Relaxed crystal structures

CrAuAl2 (P4/mmm), relaxed in r2SCAN:
{"group": "P4/mmm", "cell": {"a": 2.984, "c": 6.853}, "sites": [["Cr", "1a", 0, 0, 0], ["Au", "1b", 0, 0, 0.5], ["Al", "2h", 0.5, 0.5, 0.2409]]}

CrAuAl2 (Fm-3m), relaxed in r2SCAN:
{"group": "Fm-3m", "cell": {"a": 6.283}, "sites": [["Au", "4a", 0, 0, 0], ["Cr", "4b", 0.5, 0.5, 0.5], ["Al", "8c", 0.25, 0.25, 0.25]]}

CrAuAl2 (Pm), relaxed in r2SCAN:
{"group": "Pm", "cell": {"a": 5.092, "b": 4.429, "c": 5.49, "beta": 92.96}, "sites": [["Cr", "1a", 0, 0, 0], ["Cr", "1b", 0.2837, 0.5, 0.4527], ["Au", "1a", 0.4823, 0, 0.7296], ["Au", "1b", 0.7801, 0.5, 0.2439], ["Al", "1a", 0.4937, 0, 0.2266], ["Al", "1a", 0.9853, 0, 0.4976], ["Al", "1b", 0.305, 0.5, 0.9568], ["Al", "1b", 0.7969, 0.5, 0.7355]]}

CrAuAl2 (Pmn21), no spin, relaxed in r2SCAN:
{"group": "Pmn2_1", "cell": {"a": 4.321, "b": 5.139, "c": 5.19}, "sites": [["Cr", "2a", 0, 0.1097, 0], ["Au", "2a", 0, 0.6232, 0.2346], ["Al", "2a", 0, 0.1511, 0.4987], ["Al", "2a", 0, 0.6697, 0.7331]]}

CrAuAl2 (Cmmm), relaxed in r2SCAN:
{"group": "Cmmm", "cell": {"a": 4.236, "b": 148.616, "c": 4.233}, "sites": [["Au", "2a", 0, 0, 0], ["Au", "2c", 0.5, 0, 0.5], ["Au", "4i", 0, 0.0222, 0], ["Au", "4j", 0, 0.4578, 0.5], ["Au", "4i", 0, 0.0626, 0], ["Au", "4j", 0, 0.4171, 0.5], ["Au", "4i", 0, 0.1032, 0], ["Au", "4j", 0, 0.3765, 0.5], ["Au", "4i", 0, 0.1439, 0], ["Au", "4j", 0, 0.3358, 0.5], ["Au", "4i", 0, 0.1845, 0], ["Al", "4j", 0, 0.0119, 0.5], ["Al", "4i", 0, 0.4881, 0], ["Al", "4j", 0, 0.0322, 0.5], ["Al", "4i", 0, 0.4678, 0], ["Al", "4j", 0, 0.0525, 0.5], ["Al", "4i", 0, 0.4475, 0], ["Al", "4j", 0, 0.0728, 0.5], ["Al", "4i", 0, 0.4273, 0], ["Al", "4j", 0, 0.0931, 0.5], ["Al", "4i", 0, 0.4069, 0], ["Al", "4j", 0, 0.1134, 0.5], ["Al", "4i", 0, 0.3866, 0], ["Al", "4j", 0, 0.1337, 0.5], ["Al", "4i", 0, 0.3663, 0], ["Al", "4j", 0, 0.1541, 0.5], ["Al", "4i", 0, 0.346, 0], ["Al", "4j", 0, 0.1742, 0.5], ["Al", "4i", 0, 0.3258, 0], ["Al", "4j", 0, 0.1949, 0.5], ["Al", "4i", 0, 0.3051, 0], ["Cr", "4i", 0, 0.2054, 0], ["Cr", "4j", 0, 0.2941, 0.5], ["Cr", "4j", 0, 0.215, 0.5], ["Cr", "4i", 0, 0.285, 0], ["Cr", "4i", 0, 0.2251, 0], ["Cr", "4j", 0, 0.2748, 0.5], ["Cr", "4j", 0, 0.2351, 0.5], ["Cr", "4i", 0, 0.2649, 0], ["Cr", "4i", 0, 0.245, 0], ["Cr", "4j", 0, 0.2549, 0.5]]}

CrAuAl2 (P-3m1), relaxed in r2SCAN:
{"group": "P-3m1", "cell": {"a": 4.24, "c": 86.022}, "sites": [["Al", "2d", "1/3", "2/3", 0.0101], ["Al", "2c", 0, 0, 0.0303], ["Al", "2d", "1/3", "2/3", 0.9495], ["Al", "2d", "1/3", "2/3", 0.0707], ["Al", "2c", 0, 0, 0.0909], ["Al", "2d", "1/3", "2/3", 0.8889], ["Al", "2d", "1/3", "2/3", 0.1313], ["Al", "2c", 0, 0, 0.1515], ["Al", "2d", "1/3", "2/3", 0.8284], ["Al", "2d", "1/3", "2/3", 0.1919], ["Al", "2c", 0, 0, 0.212], ["Al", "2d", "1/3", "2/3", 0.7677], ["Al", "2d", "1/3", "2/3", 0.2524], ["Al", "2c", 0, 0, 0.2727], ["Al", "2d", "1/3", "2/3", 0.7071], ["Al", "2d", "1/3", "2/3", 0.3133], ["Al", "2c", 0, 0, 0.3333], ["Al", "2d", "1/3", "2/3", 0.6464], ["Al", "2d", "1/3", "2/3", 0.3732], ["Al", "2c", 0, 0, 0.3952], ["Au", "2d", "1/3", "2/3", 0.9798], ["Au", "2c", 0, 0, 0.0606], ["Au", "2d", "1/3", "2/3", 0.101], ["Au", "2d", "1/3", "2/3", 0.8586], ["Au", "2c", 0, 0, 0.1817], ["Au", "2d", "1/3", "2/3", 0.2222], ["Au", "2d", "1/3", "2/3", 0.7374], ["Au", "2c", 0, 0, 0.303], ["Au", "2d", "1/3", "2/3", 0.3435], ["Au", "2d", "1/3", "2/3", 0.616], ["Cr", "2d", "1/3", "2/3", 0.4059], ["Cr", "2d", "1/3", "2/3", 0.5839], ["Cr", "2c", 0, 0, 0.4259], ["Cr", "2d", "1/3", "2/3", 0.4354], ["Cr", "2d", "1/3", "2/3", 0.5545], ["Cr", "2c", 0, 0, 0.4554], ["Cr", "2d", "1/3", "2/3", 0.4653], ["Cr", "2d", "1/3", "2/3", 0.5248], ["Cr", "2c", 0, 0, 0.4851], ["Cr", "2d", "1/3", "2/3", 0.495]]}

CrAuAl2 (P-3m1), relaxed in r2SCAN:
{"group": "P-3m1", "cell": {"a": 4.249, "c": 21.07}, "sites": [["Au", "1a", 0, 0, 0], ["Au", "2d", "1/3", "2/3", 0.1653], ["Au", "2d", "1/3", "2/3", 0.6697], ["Al", "2d", "1/3", "2/3", 0.0416], ["Al", "2c", 0, 0, 0.1231], ["Al", "2d", "1/3", "2/3", 0.7944], ["Al", "2d", "1/3", "2/3", 0.286], ["Al", "2c", 0, 0, 0.3749], ["Cr", "2d", "1/3", "2/3", 0.4195], ["Cr", "2d", "1/3", "2/3", 0.5387], ["Cr", "1b", 0, 0, 0.5]]}

CrAuAl2 (Pmmn), relaxed in r2SCAN:
{"group": "Pmmn", "origin": 2, "cell": {"a": 6.029, "b": 4.249, "c": 46.821}, "sites": [["Au", "2a", 0.25, 0.25, 0.0227], ["Au", "2a", 0.25, 0.25, 0.9321], ["Au", "2a", 0.25, 0.25, 0.1132], ["Au", "2a", 0.25, 0.25, 0.8415], ["Au", "2a", 0.25, 0.25, 0.2035], ["Au", "2a", 0.25, 0.25, 0.7506], ["Au", "2a", 0.25, 0.25, 0.294], ["Au", "2a", 0.25, 0.25, 0.6591], ["Au", "2a", 0.25, 0.25, 0.3842], ["Al", "4f", -0.0008, 0.25, 0.9774], ["Al", "4f", -0.0008, 0.25, 0.0679], ["Al", "4f", -0.0004, 0.25, 0.8868], ["Al", "4f", -0.0008, 0.25, 0.1585], ["Al", "4f", -0.0002, 0.25, 0.7961], ["Al", "4f", -0.0004, 0.25, 0.2489], ["Al", "4f", -0.0003, 0.25, 0.7056], ["Al", "4f", 0.006, 0.25, 0.3384], ["Al", "4f", -0.0036, 0.25, 0.613], ["Cr", "2b", 0.25, 0.75, 0.6121], ["Cr", "2a", 0.25, 0.25, 0.5666], ["Cr", "2b", 0.25, 0.75, 0.4339], ["Cr", "4f", -0.006, 0.25, 0.4331], ["Cr", "2a", 0.25, 0.25, 0.4778], ["Cr", "2b", 0.25, 0.75, 0.5223], ["Cr", "4f", -0.0001, 0.25, 0.5224]]}

CrAuAl2 (P-1), relaxed in r2SCAN:
{"group": "P-1", "cell": {"a": 3.003, "b": 6.107, "c": 7.111, "alpha": 93.39, "beta": 101.67, "gamma": 90.07}, "sites": [["Cr", "2i", 0.018, 0.2067, 0.0251], ["Au", "2i", 0.2194, 0.2929, 0.434], ["Al", "2i", 0.3578, 0.0223, 0.7177], ["Al", "2i", 0.3967, 0.4622, 0.7964]]}

CrAgAl2 (Pm), relaxed in r2SCAN:
{"group": "Pm", "cell": {"a": 5.096, "b": 4.48, "c": 5.501, "beta": 92.02}, "sites": [["Cr", "1a", 0, 0, 0], ["Cr", "1b", 0.2823, 0.5, 0.4617], ["Ag", "1a", 0.4856, 0, 0.7343], ["Ag", "1b", 0.7837, 0.5, 0.2398], ["Al", "1a", 0.4873, 0, 0.2324], ["Al", "1a", 0.9851, 0, 0.497], ["Al", "1b", 0.3051, 0.5, 0.9662], ["Al", "1b", 0.8084, 0.5, 0.7362]]}

CrAgAl2 (P-3m1), relaxed in r2SCAN:
{"group": "P-3m1", "cell": {"a": 4.271, "c": 21.192}, "sites": [["Ag", "1a", 0, 0, 0], ["Ag", "2d", "1/3", "2/3", 0.1654], ["Ag", "2d", "1/3", "2/3", 0.6687], ["Al", "2d", "1/3", "2/3", 0.0419], ["Al", "2c", 0, 0, 0.1233], ["Al", "2d", "1/3", "2/3", 0.7932], ["Al", "2d", "1/3", "2/3", 0.2868], ["Al", "2c", 0, 0, 0.3769], ["Cr", "2d", "1/3", "2/3", 0.4203], ["Cr", "2d", "1/3", "2/3", 0.5389], ["Cr", "1b", 0, 0, 0.5]]}

CrAuAl2 (R3m), relaxed in r2SCAN:
{"group": "R3m", "cell": {"a": 4.257, "c": 76.064}, "sites": [["Cr", "3a", 0, 0, 0], ["Cr", "3a", 0, 0, 0.033], ["Cr", "3a", 0, 0, 0.0655], ["Cr", "3a", 0, 0, 0.3445], ["Cr", "3a", 0, 0, 0.6897], ["Cr", "3a", 0, 0, 0.7235], ["Au", "3a", 0, 0, 0.1716], ["Au", "3a", 0, 0, 0.3086], ["Au", "3a", 0, 0, 0.4139], ["Au", "3a", 0, 0, 0.5505], ["Au", "3a", 0, 0, 0.7926], ["Au", "3a", 0, 0, 0.9295], ["Al", "3a", 0, 0, 0.1373], ["Al", "3a", 0, 0, 0.2058], ["Al", "3a", 0, 0, 0.2742], ["Al", "3a", 0, 0, 0.3787], ["Al", "3a", 0, 0, 0.4477], ["Al", "3a", 0, 0, 0.5163], ["Al", "3a", 0, 0, 0.5847], ["Al", "3a", 0, 0, 0.6548], ["Al", "3a", 0, 0, 0.7586], ["Al", "3a", 0, 0, 0.8267], ["Al", "3a", 0, 0, 0.8954], ["Al", "3a", 0, 0, 0.9631]]}
